Relaxed structures: Fm-3m HfO2(110) on Imma SiB3(010)

3 cells of HfO2(110) on 1 of SiB3(010), with [1-1-2] along [001]; the film is strained by +0.5% and −4.3% in the plane and +2.3% along its normal. The learned potential PET-MAD placed the film on the substrate, for up to three pairs of terminations. DFT then relaxed up to 6 Å on each side of the interface, with the rest of the substrate held and the rest of the film rigid, and the same atoms of each slab alone.

The strained slab of Fm-3m HfO2(110) alone (33 Hf and 66 O atoms), relaxed in r2SCAN+rVV10:
99
Lattice="6.1996 0 0 0 8.3524 0 0 0 32" pbc="T T F"
O 5.352 1.014 6.85
O 3.366 2.405 6.773
O 5.433 5.189 6.773
O 1.3 7.973 6.773
O 1.218 3.798 6.85
O 3.285 6.583 6.85
Hf 3.27 0.345 7.116
Hf 5.336 3.129 7.116
Hf 1.203 5.913 7.116
Hf 0.221 0.331 8.451
Hf 2.287 3.115 8.451
Hf 4.354 5.899 8.451
O 2.194 1.055 8.679
O 0.154 2.486 8.736
O 4.261 3.839 8.679
O 2.221 5.271 8.736
O 0.128 6.623 8.68
O 4.287 8.055 8.736
O 5.928 0.639 10.551
O 1.794 3.424 10.551
O 3.861 6.208 10.551
Hf 3.687 0.054 10.728
O 3.858 2.073 10.684
Hf 5.753 2.838 10.728
O 5.925 4.857 10.685
Hf 1.62 5.622 10.728
O 1.792 7.641 10.685
Hf 0.585 0.086 12.447
O 2.656 0.753 12.448
O 0.581 2.205 12.447
Hf 2.652 2.87 12.447
O 4.723 3.537 12.448
O 2.647 4.989 12.447
Hf 4.718 5.654 12.447
O 0.59 6.321 12.448
O 4.714 7.773 12.447
Hf 3.685 0.086 14.269
O 5.756 0.753 14.269
O 3.681 2.205 14.269
Hf 5.752 2.87 14.269
O 1.623 3.537 14.269
O 5.747 4.989 14.269
Hf 1.618 5.654 14.269
O 3.69 6.321 14.269
O 1.614 7.773 14.269
Hf 0.585 0.086 16.09
O 2.656 0.753 16.091
O 0.581 2.205 16.09
Hf 2.652 2.87 16.09
O 4.723 3.537 16.091
O 2.647 4.989 16.09
Hf 4.718 5.654 16.09
O 0.59 6.321 16.091
O 4.714 7.773 16.09
Hf 3.685 0.086 17.912
O 5.756 0.753 17.912
O 3.681 2.205 17.912
Hf 5.752 2.87 17.912
O 1.623 3.537 17.912
O 5.747 4.989 17.912
Hf 1.618 5.654 17.912
O 3.69 6.321 17.912
O 1.614 7.773 17.912
Hf 0.585 0.086 19.733
O 2.656 0.753 19.734
O 0.581 2.205 19.733
Hf 2.652 2.87 19.733
O 4.723 3.537 19.734
O 2.647 4.989 19.733
Hf 4.718 5.654 19.733
O 0.59 6.321 19.734
O 4.714 7.773 19.733
Hf 3.687 0.081 21.486
Hf 5.753 2.865 21.486
Hf 1.62 5.65 21.486
O 5.773 0.742 21.559
O 3.699 2.194 21.555
O 1.639 3.526 21.559
O 5.766 4.978 21.555
O 3.706 6.31 21.559
O 1.633 7.762 21.555
O 2.635 0.773 23.378
O 0.574 2.207 23.371
O 4.701 3.557 23.378
O 2.64 4.991 23.371
O 0.568 6.341 23.378
O 4.707 7.775 23.371
Hf 0.579 0.093 23.548
Hf 2.646 2.877 23.548
Hf 4.713 5.661 23.548
Hf 3.679 0.091 24.981
Hf 5.745 2.875 24.981
Hf 1.612 5.659 24.981
O 5.715 0.774 25.242
O 1.582 3.558 25.242
O 3.649 6.343 25.242
O 3.724 2.183 25.25
O 5.791 4.968 25.25
O 1.658 7.752 25.25
